Relaxed structures from a DFT study of an adlayer of N(CH3)3 on W(110)

They can include metastable forms and reference structures, such as a clean host or a free molecule. Learned potentials proposed many of the starting structures, and made any amorphous part.

A slab (C3H9NW64), relaxed in rev-vdW-DF2 with the first 32 atoms held:
77
Lattice="10.9878 0 0 -3.6626 10.3594 0 0 0 25" pbc="T T F"
W 0 0 6
W 2.747 0 6
W 5.494 0 6
W 8.241 0 6
W -0.916 2.59 6
W 1.831 2.59 6
W 4.578 2.59 6
W 7.325 2.59 6
W -1.831 5.18 6
W 0.916 5.18 6
W 3.663 5.18 6
W 6.41 5.18 6
W -2.747 7.769 6
W 0 7.769 6
W 2.747 7.769 6
W 5.494 7.769 6
W 0.916 1.295 8.243
W 3.663 1.295 8.243
W 6.41 1.295 8.243
W 9.156 1.295 8.243
W 0 3.885 8.243
W 2.747 3.885 8.243
W 5.494 3.885 8.243
W 8.241 3.885 8.243
W -0.916 6.475 8.243
W 1.831 6.475 8.243
W 4.578 6.475 8.243
W 7.325 6.475 8.243
W -1.831 9.064 8.243
W 0.916 9.064 8.243
W 3.663 9.064 8.243
W 6.41 9.064 8.243
W 0.001 -0.001 10.49
W 2.747 -0.001 10.485
W 5.493 0.003 10.485
W 8.241 0 10.489
W -0.916 2.59 10.489
W 1.832 2.588 10.486
W 4.579 2.591 10.484
W 7.325 2.59 10.491
W 0.917 5.181 10.49
W 3.647 5.191 10.495
W 6.409 5.179 10.484
W 9.154 5.18 10.485
W -2.746 7.77 10.485
W 0.015 7.759 10.498
W 2.746 7.768 10.49
W 5.496 7.769 10.486
W -0.007 3.871 12.643
W 2.739 3.874 12.641
W -0.931 6.468 12.638
W 4.586 6.486 12.641
W 0.916 9.082 12.638
W 3.675 9.077 12.642
W 0.918 1.29 12.661
W 3.662 1.298 12.656
W 6.41 1.301 12.658
W 9.156 1.296 12.664
W 5.491 3.887 12.653
W 8.236 3.883 12.658
W 7.324 6.475 12.656
W -1.832 9.065 12.659
W 6.416 9.065 12.66
W 1.835 6.473 12.799
N 1.757 6.543 15.212
H -0.367 6.522 15.348
H 1.007 8.531 15.331
H 0.416 4.909 15.433
H 2.793 8.387 15.42
H 2.836 4.73 15.482
H 3.84 6.209 15.473
C 0.497 5.96 15.741
C 1.843 7.933 15.73
C 2.885 5.779 15.807
H 0.489 6.024 16.846
H 1.779 7.926 16.835
H 2.826 5.827 16.911

A slab (C3H9NW64), relaxed in rev-vdW-DF2 with the first 32 atoms held:
77
Lattice="10.9878 0 0 -3.6626 10.3594 0 0 0 25" pbc="T T F"
W 0 0 6
W 2.747 0 6
W 5.494 0 6
W 8.241 0 6
W -0.916 2.59 6
W 1.831 2.59 6
W 4.578 2.59 6
W 7.325 2.59 6
W -1.831 5.18 6
W 0.916 5.18 6
W 3.663 5.18 6
W 6.41 5.18 6
W -2.747 7.769 6
W 0 7.769 6
W 2.747 7.769 6
W 5.494 7.769 6
W 0.916 1.295 8.243
W 3.663 1.295 8.243
W 6.41 1.295 8.243
W 9.156 1.295 8.243
W 0 3.885 8.243
W 2.747 3.885 8.243
W 5.494 3.885 8.243
W 8.241 3.885 8.243
W -0.916 6.475 8.243
W 1.831 6.475 8.243
W 4.578 6.475 8.243
W 7.325 6.475 8.243
W -1.831 9.064 8.243
W 0.916 9.064 8.243
W 3.663 9.064 8.243
W 6.41 9.064 8.243
W 0.001 0.001 10.484
W 8.244 0 10.486
W -0.915 2.59 10.491
W 1.831 2.588 10.484
W 4.577 2.591 10.486
W 7.325 2.59 10.489
W -1.831 5.18 10.489
W 0.916 5.177 10.485
W 3.663 5.181 10.485
W 6.409 5.18 10.49
W 0.001 7.771 10.49
W 2.732 7.78 10.498
W 5.493 7.769 10.485
W 8.239 7.77 10.486
W -0.9 10.349 10.495
W 1.83 10.357 10.49
W 3.671 1.306 12.641
W 6.417 1.31 12.641
W -0.926 6.463 12.643
W 1.83 6.457 12.637
W -1.839 9.053 12.641
W 3.678 9.07 12.639
W 0.918 1.292 12.653
W 9.162 1.297 12.658
W 0 3.879 12.658
W 2.747 3.883 12.656
W 5.492 3.891 12.661
W 8.242 3.884 12.664
W 4.579 6.473 12.659
W 7.319 6.475 12.66
W 6.412 9.065 12.656
W 0.912 9.066 12.799
N 1.003 9.019 15.212
H 3.122 8.857 15.322
H 6.145 0.173 15.415
H 1.577 6.975 15.363
H -0.189 7.274 15.438
H 3.76 0.568 15.459
H -1.039 9.547 15.49
C 0.795 7.649 15.749
C 2.315 9.492 15.725
C -0.044 9.892 15.805
H 2.332 9.428 16.829
H 0.853 7.667 16.854
H 0.026 9.863 16.909

A slab (C6H18N2W64), relaxed in rev-vdW-DF2 with the first 32 atoms held:
90
Lattice="10.9878 0 0 -3.6626 10.3594 0 0 0 25" pbc="T T F"
W 0 0 6
W 2.747 0 6
W 5.494 0 6
W 8.241 0 6
W -0.916 2.59 6
W 1.831 2.59 6
W 4.578 2.59 6
W 7.325 2.59 6
W -1.831 5.18 6
W 0.916 5.18 6
W 3.663 5.18 6
W 6.41 5.18 6
W -2.747 7.769 6
W 0 7.769 6
W 2.747 7.769 6
W 5.494 7.769 6
W 0.916 1.295 8.243
W 3.663 1.295 8.243
W 6.41 1.295 8.243
W 9.156 1.295 8.243
W 0 3.885 8.243
W 2.747 3.885 8.243
W 5.494 3.885 8.243
W 8.241 3.885 8.243
W -0.916 6.475 8.243
W 1.831 6.475 8.243
W 4.578 6.475 8.243
W 7.325 6.475 8.243
W -1.831 9.064 8.243
W 0.916 9.064 8.243
W 3.663 9.064 8.243
W 6.41 9.064 8.243
W 2.744 0.003 10.482
W 5.495 0.002 10.493
W 8.227 0.009 10.496
W -0.912 2.588 10.484
W 1.833 2.592 10.48
W 4.592 2.58 10.498
W 7.324 2.588 10.491
W -1.83 5.181 10.493
W 0.902 5.189 10.496
W 3.661 5.178 10.48
W 6.406 5.183 10.482
W -2.733 7.76 10.498
W -0.001 7.768 10.491
W 2.75 7.768 10.484
W 5.495 7.772 10.48
W 7.324 10.357 10.48
W 3.647 1.294 12.64
W 9.168 1.3 12.642
W -0.001 3.871 12.643
W 5.492 3.9 12.638
W 8.24 3.88 12.635
W 1.843 6.479 12.642
W 7.31 6.473 12.64
W -1.832 9.079 12.638
W 0.915 9.06 12.635
W 3.661 9.051 12.643
W 0.914 1.294 12.656
W 2.747 3.89 12.655
W 4.576 6.474 12.657
W 6.41 9.069 12.654
W 6.413 1.298 12.803
W -0.913 6.478 12.803
N 6.362 1.304 15.254
N -0.967 6.476 15.255
H 4.621 0.107 15.414
H 4.321 1.871 15.394
H -0.517 4.407 15.407
H 8.229 5.351 15.405
H 8.004 7.125 15.401
H 3.231 9.615 15.419
H 8.267 0.394 15.496
H 7.864 2.78 15.47
H 6.189 3.411 15.463
H 0.9 5.491 15.496
H 0.591 7.892 15.477
H -1.058 8.585 15.474
C 7.227 0.232 15.807
C 4.989 1.079 15.768
C 6.836 2.593 15.815
C -0.147 5.367 15.803
C 8.638 6.303 15.768
C -0.443 7.743 15.822
H 7.16 0.229 16.913
H 4.992 1.096 16.876
H 6.812 2.553 16.922
H -0.217 5.358 16.908
H 8.644 6.309 16.875
H -0.467 7.697 16.929

A slab (C6H18N2W64), relaxed in rev-vdW-DF2 with the first 32 atoms held:
90
Lattice="10.9878 0 0 -3.6626 10.3594 0 0 0 25" pbc="T T F"
W 0 0 6
W 2.747 0 6
W 5.494 0 6
W 8.241 0 6
W -0.916 2.59 6
W 1.831 2.59 6
W 4.578 2.59 6
W 7.325 2.59 6
W -1.831 5.18 6
W 0.916 5.18 6
W 3.663 5.18 6
W 6.41 5.18 6
W -2.747 7.769 6
W 0 7.769 6
W 2.747 7.769 6
W 5.494 7.769 6
W 0.916 1.295 8.243
W 3.663 1.295 8.243
W 6.41 1.295 8.243
W 9.156 1.295 8.243
W 0 3.885 8.243
W 2.747 3.885 8.243
W 5.494 3.885 8.243
W 8.241 3.885 8.243
W -0.916 6.475 8.243
W 1.831 6.475 8.243
W 4.578 6.475 8.243
W 7.325 6.475 8.243
W -1.831 9.064 8.243
W 0.916 9.064 8.243
W 3.663 9.064 8.243
W 6.41 9.064 8.243
W 2.744 0.002 10.484
W 5.495 0.001 10.491
W 8.228 0.009 10.498
W -0.912 2.587 10.482
W 1.833 2.591 10.48
W 4.592 2.58 10.496
W 7.325 2.588 10.493
W -1.831 5.181 10.491
W 0.902 5.189 10.498
W 3.661 5.177 10.48
W 6.407 5.181 10.484
W -2.733 7.76 10.497
W -0.001 7.768 10.494
W 2.75 7.766 10.482
W 5.496 7.771 10.48
W 7.324 10.357 10.48
W 3.652 1.29 12.643
W 9.173 1.296 12.64
W 0.002 3.869 12.637
W 5.496 3.898 12.643
W 8.242 3.889 12.635
W 1.848 6.476 12.64
W 7.315 6.469 12.643
W 3.665 9.049 12.637
W -1.829 9.078 12.644
W 0.916 9.069 12.634
W 0.918 1.295 12.657
W 2.748 3.879 12.655
W 4.581 6.475 12.657
W 6.41 9.059 12.655
W 6.407 1.29 12.803
W -0.918 6.472 12.803
N 6.468 1.276 15.253
N -0.848 6.46 15.252
H 8.506 0.692 15.388
H 8.221 2.458 15.411
H 5.951 3.328 15.425
H 1.2 5.91 15.38
H 0.885 7.671 15.404
H -1.395 8.504 15.428
H 4.57 2.198 15.503
H -0.653 4.354 15.454
H 8.654 4.97 15.476
H 8.229 7.354 15.507
H 2.964 9.526 15.456
H 1.294 10.17 15.472
C 7.845 1.489 15.765
C 5.613 2.353 15.811
C -1.306 5.165 15.813
C 0.527 6.696 15.759
C -1.718 7.523 15.813
C 2.324 10.348 15.813
H 6.015 0.025 16.92
H 7.844 1.47 16.873
H 5.682 2.353 16.917
H -1.273 5.201 16.92
H 0.531 6.677 16.867
H -1.647 7.523 16.919

A slab (C6H18N2W64), relaxed in rev-vdW-DF2 with the first 32 atoms held:
90
Lattice="10.9878 0 0 -3.6626 10.3594 0 0 0 25" pbc="T T F"
W 0 0 6
W 2.747 0 6
W 5.494 0 6
W 8.241 0 6
W -0.916 2.59 6
W 1.831 2.59 6
W 4.578 2.59 6
W 7.325 2.59 6
W -1.831 5.18 6
W 0.916 5.18 6
W 3.663 5.18 6
W 6.41 5.18 6
W -2.747 7.769 6
W 0 7.769 6
W 2.747 7.769 6
W 5.494 7.769 6
W 0.916 1.295 8.243
W 3.663 1.295 8.243
W 6.41 1.295 8.243
W 9.156 1.295 8.243
W 0 3.885 8.243
W 2.747 3.885 8.243
W 5.494 3.885 8.243
W 8.241 3.885 8.243
W -0.916 6.475 8.243
W 1.831 6.475 8.243
W 4.578 6.475 8.243
W 7.325 6.475 8.243
W -1.831 9.064 8.243
W 0.916 9.064 8.243
W 3.663 9.064 8.243
W 6.41 9.064 8.243
W 5.496 0.002 10.488
W 8.227 0.011 10.494
W -0.913 2.589 10.481
W 1.833 2.593 10.481
W 4.592 2.579 10.496
W 7.323 2.586 10.492
W -1.83 5.177 10.485
W 0.917 5.18 10.487
W 3.662 5.179 10.487
W 6.408 5.182 10.485
W -2.745 7.773 10.493
W -0.013 7.78 10.496
W 2.746 7.767 10.481
W 5.491 7.771 10.481
W -3.649 10.349 10.494
W -0.917 10.357 10.488
W 0.923 1.311 12.635
W 3.669 1.294 12.635
W 9.178 1.304 12.638
W 5.501 3.899 12.647
W 8.252 3.897 12.64
W -0.922 6.46 12.647
W 7.314 6.462 12.64
W 3.655 9.049 12.635
W 0.91 9.065 12.635
W 6.389 9.056 12.638
W 0.007 3.888 12.658
W 2.751 3.886 12.657
W 1.828 6.473 12.657
W 4.572 6.471 12.658
W 6.418 1.303 12.796
W -1.839 9.057 12.796
N 6.584 1.308 15.241
N -2.003 9.052 15.242
H 8.691 1.044 15.283
H 6.883 9.351 15.285
H 1.21 0.76 15.425
H 8.14 2.748 15.384
H 7.406 7.638 15.386
H 3.407 9.608 15.42
H 2.946 0.354 15.483
H 4.587 1.974 15.529
H 5.807 3.269 15.467
H -1.257 7.079 15.464
H -0.016 8.355 15.528
H 1.664 9.983 15.484
C 7.929 1.721 15.709
C 7.634 8.662 15.711
C 1.947 0.034 15.803
C 5.604 2.252 15.834
C -1.037 8.092 15.832
C 2.658 10.321 15.801
H 7.978 1.664 16.815
H 7.586 8.719 16.817
H 1.894 0.002 16.909
H 5.686 2.235 16.939
H -1.12 8.108 16.937
H 2.714 10.353 16.908

A slab (C6H18N2W64), relaxed in rev-vdW-DF2 with the first 32 atoms held:
90
Lattice="10.9878 0 0 -3.6626 10.3594 0 0 0 25" pbc="T T F"
W 0 0 6
W 2.747 0 6
W 5.494 0 6
W 8.241 0 6
W -0.916 2.59 6
W 1.831 2.59 6
W 4.578 2.59 6
W 7.325 2.59 6
W -1.831 5.18 6
W 0.916 5.18 6
W 3.663 5.18 6
W 6.41 5.18 6
W -2.747 7.769 6
W 0 7.769 6
W 2.747 7.769 6
W 5.494 7.769 6
W 0.916 1.295 8.243
W 3.663 1.295 8.243
W 6.41 1.295 8.243
W 9.156 1.295 8.243
W 0 3.885 8.243
W 2.747 3.885 8.243
W 5.494 3.885 8.243
W 8.241 3.885 8.243
W -0.916 6.475 8.243
W 1.831 6.475 8.243
W 4.578 6.475 8.243
W 7.325 6.475 8.243
W -1.831 9.064 8.243
W 0.916 9.064 8.243
W 3.663 9.064 8.243
W 6.41 9.064 8.243
W 2.744 0.003 10.483
W 5.494 0 10.493
W 8.228 0.01 10.498
W -0.911 2.588 10.483
W 1.833 2.592 10.479
W 4.592 2.581 10.496
W 7.324 2.587 10.491
W -1.829 5.182 10.492
W 0.901 5.189 10.497
W 3.661 5.178 10.479
W 6.406 5.182 10.484
W -2.734 7.759 10.498
W 0 7.769 10.492
W 2.75 7.767 10.482
W 5.496 7.771 10.481
W 7.324 10.357 10.481
W 3.651 1.289 12.642
W 9.172 1.294 12.64
W -0.001 3.871 12.64
W 5.496 3.896 12.642
W 8.238 3.883 12.63
W 1.845 6.48 12.639
W 7.312 6.47 12.643
W 3.667 9.048 12.639
W -1.831 9.079 12.642
W 0.914 9.065 12.639
W 0.918 1.293 12.656
W 2.75 3.885 12.651
W 4.577 6.474 12.657
W 6.412 9.064 12.658
W 6.407 1.297 12.801
W -0.911 6.477 12.803
N 6.478 1.291 15.248
N -0.932 6.427 15.259
H 8.58 1.006 15.371
H 8.038 2.713 15.424
H 5.681 3.251 15.439
H -0.908 4.308 15.364
H 8.066 5.698 15.385
H 3.264 9.582 15.435
H 4.47 1.942 15.499
H 0.7 5.083 15.455
H 0.889 7.48 15.498
H 8.222 7.477 15.463
H -0.577 8.501 15.507
H 1.522 9.993 15.465
C 7.81 1.692 15.761
C 5.481 2.235 15.813
C -0.349 5.163 15.774
C 8.671 6.527 15.784
C -0.152 7.545 15.844
C 2.519 10.306 15.8
H 7.816 1.653 16.868
H 5.546 2.23 16.919
H -0.406 5.144 16.88
H 8.683 6.474 16.891
H 2.552 10.338 16.907
H -0.184 7.489 16.95

A slab (C9H27N3W64), relaxed in rev-vdW-DF2 with the first 32 atoms held:
103
Lattice="10.9878 0 0 -3.6626 10.3594 0 0 0 25" pbc="T T F"
W 0 0 6
W 2.747 0 6
W 5.494 0 6
W 8.241 0 6
W -0.916 2.59 6
W 1.831 2.59 6
W 4.578 2.59 6
W 7.325 2.59 6
W -1.831 5.18 6
W 0.916 5.18 6
W 3.663 5.18 6
W 6.41 5.18 6
W -2.747 7.769 6
W 0 7.769 6
W 2.747 7.769 6
W 5.494 7.769 6
W 0.916 1.295 8.243
W 3.663 1.295 8.243
W 6.41 1.295 8.243
W 9.156 1.295 8.243
W 0 3.885 8.243
W 2.747 3.885 8.243
W 5.494 3.885 8.243
W 8.241 3.885 8.243
W -0.916 6.475 8.243
W 1.831 6.475 8.243
W 4.578 6.475 8.243
W 7.325 6.475 8.243
W -1.831 9.064 8.243
W 0.916 9.064 8.243
W 3.663 9.064 8.243
W 6.41 9.064 8.243
W 2.746 -0.001 10.486
W 5.494 0.01 10.492
W 8.231 0.008 10.492
W -0.915 2.588 10.479
W 1.841 2.594 10.492
W 4.578 2.59 10.515
W 7.317 2.586 10.496
W 0.926 5.173 10.49
W 3.662 5.17 10.496
W 6.41 5.179 10.482
W 9.153 5.179 10.477
W -2.744 7.773 10.488
W -0.016 7.783 10.487
W 2.745 7.771 10.476
W 5.494 7.766 10.475
W -3.645 10.349 10.49
W 0.93 1.291 12.628
W 9.185 1.298 12.628
W -0.02 3.881 12.625
W 8.236 3.894 12.643
W -0.931 6.459 12.634
W 1.819 6.506 12.62
W 4.594 6.473 12.634
W 7.317 6.457 12.643
W 3.668 9.045 12.624
W 0.9 9.082 12.626
W 6.397 9.054 12.632
W 3.668 1.303 12.657
W 5.501 3.896 12.67
W 6.423 1.295 12.796
W 2.747 3.9 12.794
W -1.839 9.049 12.794
H 1.52 6.321 15.006
H 9.031 1.025 15.107
H 0.175 4.33 15.148
H 4.03 9.368 15.108
N 6.911 0.978 15.256
N 2.294 4.357 15.26
H 3.293 6.225 15.346
N -1.962 8.974 15.276
H 8.246 2.616 15.422
H 7.706 7.318 15.407
H 6.906 8.916 15.366
H 2.26 9.473 15.411
H 2.688 0.466 15.494
H 0.904 0.557 15.455
H 0.944 2.743 15.481
H -0.885 7.162 15.463
H 0.114 8.64 15.506
C 2.312 5.795 15.587
H 4.889 1.256 15.729
C 8.216 1.544 15.655
H 5.888 2.74 15.746
C 0.991 3.817 15.696
H 4.324 4.126 15.734
C 3.235 9.916 15.654
H 3.345 2.633 15.822
C -0.836 8.197 15.838
C 7.77 8.357 15.761
C -1.899 10.34 15.835
C 5.862 1.678 16.014
C 3.357 3.706 16.041
H 8.384 1.387 16.742
H 2.087 5.95 16.664
H 3.435 9.818 16.742
H 0.844 3.995 16.782
H -0.889 8.197 16.946
H 7.744 8.377 16.871
H -1.934 10.307 16.943
H 6.022 1.556 17.106
H 3.201 3.871 17.127

A slab (C9H27N3W64), relaxed in rev-vdW-DF2 with the first 32 atoms held:
103
Lattice="10.9878 0 0 -3.6626 10.3594 0 0 0 25" pbc="T T F"
W 0 0 6
W 2.747 0 6
W 5.494 0 6
W 8.241 0 6
W -0.916 2.59 6
W 1.831 2.59 6
W 4.578 2.59 6
W 7.325 2.59 6
W -1.831 5.18 6
W 0.916 5.18 6
W 3.663 5.18 6
W 6.41 5.18 6
W -2.747 7.769 6
W 0 7.769 6
W 2.747 7.769 6
W 5.494 7.769 6
W 0.916 1.295 8.243
W 3.663 1.295 8.243
W 6.41 1.295 8.243
W 9.156 1.295 8.243
W 0 3.885 8.243
W 2.747 3.885 8.243
W 5.494 3.885 8.243
W 8.241 3.885 8.243
W -0.916 6.475 8.243
W 1.831 6.475 8.243
W 4.578 6.475 8.243
W 7.325 6.475 8.243
W -1.831 9.064 8.243
W 0.916 9.064 8.243
W 3.663 9.064 8.243
W 6.41 9.064 8.243
W 5.494 0.01 10.493
W 8.226 0.008 10.489
W -0.913 2.587 10.48
W 1.839 2.593 10.493
W 4.577 2.589 10.513
W 7.321 2.586 10.494
W 0.93 5.172 10.488
W 3.66 5.171 10.494
W 6.412 5.181 10.478
W 9.155 5.175 10.477
W -2.744 7.773 10.489
W -0.015 7.784 10.487
W 2.743 7.772 10.479
W 5.491 7.767 10.473
W -3.645 10.35 10.492
W -0.919 10.358 10.489
W 0.925 1.295 12.643
W 3.662 1.305 12.648
W 9.18 1.304 12.631
W -0.01 3.872 12.631
W 5.506 3.898 12.646
W 8.246 3.886 12.648
W -0.93 6.449 12.627
W 1.827 6.502 12.625
W 4.587 6.484 12.631
W 7.314 6.454 12.632
W 0.904 9.078 12.633
W 3.655 9.056 12.633
W 6.39 9.058 12.627
W 6.431 1.299 12.806
W 2.752 3.913 12.803
W -1.844 9.036 12.79
H 2.108 6.42 15.138
N 6.692 1.166 15.304
N 2.588 4.357 15.304
H 0.7 5.314 15.32
H 7.552 7.279 15.345
N -2.013 8.852 15.266
H 6.856 8.927 15.334
H 3.513 9.458 15.341
H 8.58 0.203 15.365
H 4.319 5.569 15.432
H -1.076 6.962 15.4
H 2.749 0.26 15.534
H 0.978 0.475 15.507
H 8.275 2.561 15.472
H 6.653 3.276 15.545
H 0.037 8.353 15.499
H 4.675 1.723 15.559
H 1.03 2.962 15.586
H 4.615 3.824 15.583
C 1.73 5.508 15.646
H 1.32 10.329 15.558
C 7.56 0.053 15.745
C 7.679 8.304 15.722
H 2.673 2.31 15.776
C -0.949 7.978 15.808
C 5.363 0.94 15.903
C 7.257 2.416 15.863
C 3.93 4.634 15.86
C -1.866 10.192 15.864
C 2.033 3.171 15.985
H 1.755 5.692 16.741
H 7.641 8.3 16.831
H -1.015 7.941 16.915
H 3.909 10.358 16.854
H 5.429 0.951 17.011
H 7.284 2.357 16.971
H 3.874 4.721 16.965
H -1.897 10.129 16.972
H 1.979 3.343 17.08

A slab (C9H27N3W64), relaxed in rev-vdW-DF2 with the first 32 atoms held:
103
Lattice="10.9878 0 0 -3.6626 10.3594 0 0 0 25" pbc="T T F"
W 0 0 6
W 2.747 0 6
W 5.494 0 6
W 8.241 0 6
W -0.916 2.59 6
W 1.831 2.59 6
W 4.578 2.59 6
W 7.325 2.59 6
W -1.831 5.18 6
W 0.916 5.18 6
W 3.663 5.18 6
W 6.41 5.18 6
W -2.747 7.769 6
W 0 7.769 6
W 2.747 7.769 6
W 5.494 7.769 6
W 0.916 1.295 8.243
W 3.663 1.295 8.243
W 6.41 1.295 8.243
W 9.156 1.295 8.243
W 0 3.885 8.243
W 2.747 3.885 8.243
W 5.494 3.885 8.243
W 8.241 3.885 8.243
W -0.916 6.475 8.243
W 1.831 6.475 8.243
W 4.578 6.475 8.243
W 7.325 6.475 8.243
W -1.831 9.064 8.243
W 0.916 9.064 8.243
W 3.663 9.064 8.243
W 6.41 9.064 8.243
W 2.746 -0.001 10.486
W 5.494 0.01 10.492
W 8.231 0.008 10.493
W -0.915 2.588 10.479
W 1.841 2.594 10.492
W 4.577 2.59 10.515
W 7.317 2.585 10.496
W 0.926 5.173 10.49
W 3.662 5.17 10.496
W 6.409 5.179 10.481
W 9.153 5.179 10.476
W -2.744 7.773 10.489
W -0.016 7.783 10.487
W 2.745 7.77 10.476
W 5.493 7.766 10.476
W -3.645 10.348 10.491
W 0.931 1.289 12.628
W 9.185 1.296 12.63
W -0.021 3.881 12.624
W 8.234 3.895 12.64
W -0.93 6.459 12.632
W 1.821 6.507 12.619
W 4.593 6.473 12.637
W 7.316 6.456 12.642
W 3.666 9.044 12.623
W 0.902 9.082 12.627
W 6.396 9.052 12.634
W 3.668 1.302 12.657
W 5.5 3.897 12.669
W 6.423 1.296 12.796
W 2.745 3.897 12.794
W -1.838 9.05 12.794
H 1.571 6.328 15.028
H 9.037 0.911 15.072
H 0.146 4.388 15.111
H 3.901 9.349 15.157
N 6.923 1.012 15.256
N 2.262 4.333 15.262
N -1.946 8.95 15.279
H 8.367 2.557 15.384
H 0.847 2.769 15.448
H 3.332 6.159 15.38
H -1.062 7.031 15.425
H 7.558 7.439 15.406
H 6.93 9.113 15.366
H 2.901 0.319 15.512
H 1.139 0.606 15.493
H 0.086 8.395 15.508
H 2.145 9.585 15.456
C 8.269 1.491 15.627
C 2.334 5.764 15.609
H 6.033 2.858 15.707
C 0.932 3.84 15.67
C 3.148 9.964 15.69
H 4.935 1.449 15.75
H 3.227 2.557 15.816
H 4.271 4.007 15.767
C -0.908 8.047 15.824
C 7.729 8.464 15.761
C -1.731 10.293 15.856
C 5.938 1.806 16.008
C 3.283 3.625 16.051
H 8.447 1.333 16.712
H 2.106 5.912 16.686
H 0.77 4.017 16.754
H 3.343 9.882 16.78
H -0.969 8.024 16.932
H 7.704 8.485 16.87
H -1.759 10.246 16.964
H 6.108 1.706 17.1
H 3.114 3.781 17.137

A slab (C9H27N3W64), relaxed in rev-vdW-DF2 with the first 32 atoms held:
103
Lattice="10.9878 0 0 -3.6626 10.3594 0 0 0 25" pbc="T T F"
W 0 0 6
W 2.747 0 6
W 5.494 0 6
W 8.241 0 6
W -0.916 2.59 6
W 1.831 2.59 6
W 4.578 2.59 6
W 7.325 2.59 6
W -1.831 5.18 6
W 0.916 5.18 6
W 3.663 5.18 6
W 6.41 5.18 6
W -2.747 7.769 6
W 0 7.769 6
W 2.747 7.769 6
W 5.494 7.769 6
W 0.916 1.295 8.243
W 3.663 1.295 8.243
W 6.41 1.295 8.243
W 9.156 1.295 8.243
W 0 3.885 8.243
W 2.747 3.885 8.243
W 5.494 3.885 8.243
W 8.241 3.885 8.243
W -0.916 6.475 8.243
W 1.831 6.475 8.243
W 4.578 6.475 8.243
W 7.325 6.475 8.243
W -1.831 9.064 8.243
W 0.916 9.064 8.243
W 3.663 9.064 8.243
W 6.41 9.064 8.243
W 5.493 0.009 10.492
W 8.228 0.008 10.488
W -0.914 2.587 10.479
W 1.84 2.593 10.493
W 4.578 2.59 10.514
W 7.318 2.585 10.494
W 0.927 5.172 10.49
W 3.661 5.172 10.496
W 6.41 5.181 10.48
W 9.153 5.177 10.477
W -2.744 7.772 10.489
W -0.015 7.784 10.489
W 2.744 7.771 10.477
W 5.492 7.767 10.473
W -3.645 10.349 10.488
W -0.918 10.357 10.488
W 0.926 1.29 12.63
W 9.179 1.3 12.627
W -0.018 3.877 12.628
W 8.242 3.889 12.643
W -0.931 6.456 12.636
W 1.821 6.505 12.624
W 4.59 6.481 12.637
W 7.319 6.454 12.638
W 0.907 9.083 12.635
W 3.659 9.054 12.626
W 6.389 9.054 12.624
W 3.664 1.307 12.651
W 5.494 3.904 12.656
W 6.433 1.3 12.805
W 2.745 3.9 12.799
W -1.841 9.042 12.792
H 1.476 6.245 15.032
H 0.226 4.199 15.197
H 8.882 0.922 15.297
N 6.778 1.212 15.301
N 2.343 4.322 15.274
H 3.252 6.237 15.349
N -2.002 8.94 15.276
H 7.713 7.246 15.383
H 6.868 8.821 15.35
H 4.257 9.782 15.377
H 0.792 0.488 15.471
H 2.576 0.469 15.504
H 1.069 2.649 15.505
H 7.834 3.036 15.463
H 6.068 3.196 15.505
H -0.894 7.149 15.47
H 0.082 8.639 15.507
H 4.694 1.063 15.597
C 2.297 5.76 15.603
H 1.905 9.875 15.584
C 7.977 0.462 15.732
C 1.073 3.721 15.728
H 4.382 4.217 15.747
C 7.745 8.284 15.746
C 6.908 2.582 15.845
H 3.513 2.657 15.81
C -0.861 8.186 15.84
C -1.988 10.303 15.843
C 5.61 0.559 15.926
C 3.447 3.726 16.044
H 2.081 5.902 16.683
H 8.054 0.481 16.839
H 0.938 3.886 16.817
H -0.915 8.188 16.948
H 7.711 8.293 16.855
H 5.691 0.596 17.032
H 6.935 2.55 16.954
H -2.017 10.261 16.952
H 3.281 3.864 17.133
